Relaxed structures from a DFT study of a free-standing (-111) film of 5 cation layers cut from monoclinic (P21/c) Hf0.5Zr0.5O2; Hf and Zr in alternate planes, at -1.5% biaxial strain, bare

They can include metastable forms, forms that only their symmetry keeps from distorting, and reference structures, such as a clean host or a free molecule. Many lattices were held, and may come from another functional. Learned potentials proposed many of the starting structures, and made any amorphous part.

A bulk crystal (2 Hf, 8 O and 2 Zr atoms), relaxed in r2SCAN+rVV10 with the lattice of the film's plane held:
12
Lattice="6.6253 0 0 3.1902 6.4385 0 -3.199 -2.3299 3.1724" pbc="T T T"
Zr 8.21 6.107 0.086
O 3.543 5.242 0.32
Hf 3.309 3.225 0.351
O 3.53 1.081 0.654
O 7.99 4.112 0.905
O 5.24 3.227 1.265
O 1.352 0.855 1.902
O -1.358 0.001 2.288
O 3.07 3.047 2.517
O 3.097 -1.146 2.826
Zr 3.305 0.889 2.831
Hf -1.591 -1.988 3.091

A film (10 Hf, 40 O and 10 Zr atoms), relaxed in r2SCAN+rVV10:
60
Lattice="6.6253 0 0 3.1902 6.4385 0 0 0 29.2" pbc="T T F"
O 8.301 4.417 7.002
O 5.427 3.572 7.417
O 0.226 0.272 7.516
O 3.298 2.351 7.754
Zr 3.44 4.485 7.856
Hf 5.271 1.64 8.165
O 3.96 0.06 8.314
Zr 1.999 0.947 8.434
Hf 6.982 4.468 8.475
O 7.168 2.365 8.954
O 5.024 5.409 9.17
O 2.304 4.47 9.517
O 4.97 2.024 10.126
O 2.283 1.259 10.518
O 6.733 4.296 10.75
O 0.119 0.11 11.092
Zr 6.939 2.154 11.084
Hf 5.248 5.671 11.305
Zr 8.658 5.027 11.496
O 3.993 4.145 11.732
Hf 3.746 2.137 11.78
O 7.157 6.436 12.067
O 1.81 3.019 12.325
O 5.667 2.164 12.677
O 4.984 6.196 13.316
O 8.894 5.345 13.707
O 3.507 1.958 13.936
O 6.727 4.201 14.265
Zr 6.923 6.234 14.251
Hf 2.036 3.361 14.506
Zr 5.446 2.684 14.68
O 7.4 1.823 14.895
Hf 3.746 6.245 14.934
O 3.957 4.097 15.247
O 5.228 0.694 15.496
O 5.662 6.258 15.853
O 8.42 3.826 16.508
O 5.688 3.02 16.882
O 3.498 6.051 17.111
O 3.517 1.878 17.439
Zr 3.731 3.901 17.409
Hf 5.457 1.014 17.681
Zr 2.234 0.375 17.874
O 7.382 5.907 18.048
Hf 7.173 3.879 18.119
O 7.356 1.75 18.435
O 5.214 4.776 18.687
O 2.49 4.008 19.064
O 5.161 1.492 19.666
O 2.466 0.616 20.019
O 6.93 3.671 20.243
Hf 5.484 5.08 20.736
Zr 7.097 1.552 20.762
O 3.562 5.94 20.952
Zr 2.215 4.381 21.051
Hf 4.009 1.521 21.297
O 4.213 3.62 21.355
O 7.206 5.778 21.687
O 2.075 2.443 21.8
O 5.772 1.578 22.198
